Relaxed surfaces of TmAl2Ge2 (P-3m1)

Miller indices refer to the conventional cell with roughly a = 4.2 Å, c = 6.6 Å. A slab's termination, or an adsorbate's site, needn't be the most stable one. Unless it was free, the lattice is the bulk crystal's, which may come from another functional.

A (01-12) slab (12 Al, 12 Ge and 6 Tm atoms), relaxed in r2SCAN:
30
Lattice="4.2243 0 0 0 9.8043 0 0 0 28.3383" pbc="T T F"
Ge 2.112 2.329 7.603
Al 0 3.791 7.769
Al 0 6.455 7.975
Tm 0 0.465 8.108
Ge 2.112 7.967 8.217
Ge 0 4.882 10.181
Al 2.112 6.304 10.242
Tm 2.112 2.925 10.455
Al 2.112 9.226 10.482
Ge 0 0.795 10.917
Ge 2.112 7.524 12.488
Al 0 8.883 12.798
Tm 0 5.516 12.976
Al 0 2.109 13.065
Ge 2.112 3.461 13.378
Ge 0 0.385 14.96
Al 2.112 1.737 15.274
Tm 2.112 8.134 15.362
Al 2.112 4.767 15.54
Ge 0 6.126 15.851
Ge 2.112 3.051 17.421
Tm 0 0.921 17.883
Al 0 4.424 17.856
Al 0 7.347 18.096
Ge 2.112 8.768 18.157
Ge 0 5.684 20.121
Tm 2.112 3.382 20.23
Al 2.112 7.195 20.363
Al 2.112 0.055 20.569
Ge 0 1.517 20.735

A (01-13) slab (12 Al, 12 Ge and 6 Tm atoms), relaxed in r2SCAN:
30
Lattice="4.2243 0 0 -2.1121 12.7688 0 0 0 26.2657" pbc="T T F"
Ge 2.112 2.051 7.619
Al 0 3.366 7.86
Tm 0 0.302 8.502
Ge 0 10.944 9.001
Al 2.112 9.445 9.057
Al 2.112 6.805 9.272
Ge 0 5.354 9.351
Tm 2.112 3.353 10.307
Al 0 12.624 10.997
Ge 0 1.291 11.148
Al 0 9.654 11.273
Ge 2.112 8.24 11.464
Tm 0 6.353 12.109
Al 0 3.043 12.966
Ge 2.112 4.454 13.027
Ge 0 11.268 13.239
Al 2.112 12.679 13.3
Tm 2.112 9.369 14.156
Ge 0 7.482 14.802
Al 2.112 6.068 14.993
Ge 0 1.663 15.118
Al 2.112 3.098 15.269
Tm 0 12.368 15.958
Ge 2.112 10.368 16.915
Al 0 8.917 16.994
Al 0 6.277 17.209
Ge 2.112 4.778 17.264
Tm 0 2.652 17.764
Al 2.112 12.356 18.406
Ge 2.112 0.902 18.647

A (01-11) slab (10 Al, 10 Ge and 5 Tm atoms), relaxed in r2SCAN:
25
Lattice="4.2243 0 0 -2.1121 7.4816 0 0 0 30.0598" pbc="T T F"
Al 2.112 4.388 8.064
Ge 0 5.596 8.328
Ge 2.112 2.027 8.694
Tm 0 0.095 8.875
Al 0 3.215 9.616
Al 0 6.086 10.846
Ge 2.112 7.248 11.647
Tm 2.112 1.844 11.818
Ge 0 3.872 12.083
Al 2.112 5.008 12.853
Al 0 0.367 14.057
Ge 2.112 1.539 14.759
Tm 0 3.578 15.03
Ge 2.112 5.616 15.301
Al 0 6.788 16.003
Al 2.112 2.148 17.207
Ge 0 3.283 17.977
Tm 2.112 5.311 18.241
Ge 0 7.389 18.412
Al 0 1.069 19.213
Al 0 3.94 20.443
Tm 0 7.061 21.185
Ge 2.112 5.129 21.365
Ge 0 1.559 21.731
Al 2.112 2.767 21.996

A (0001) slab (4 Al, 4 Ge and 2 Tm atoms), relaxed in r2SCAN:
10
Lattice="4.2243 0 0 -2.1121 3.6583 0 0 0 26.4474" pbc="T T F"
Al 0 2.439 7.75
Ge 2.112 1.219 8.074
Tm 0 0 9.959
Ge 0 2.439 11.613
Al 2.112 1.219 12.267
Al 0 2.439 14.181
Ge 2.112 1.219 14.834
Tm 0 0 16.488
Ge 0 2.439 18.373
Al 2.112 1.219 18.698
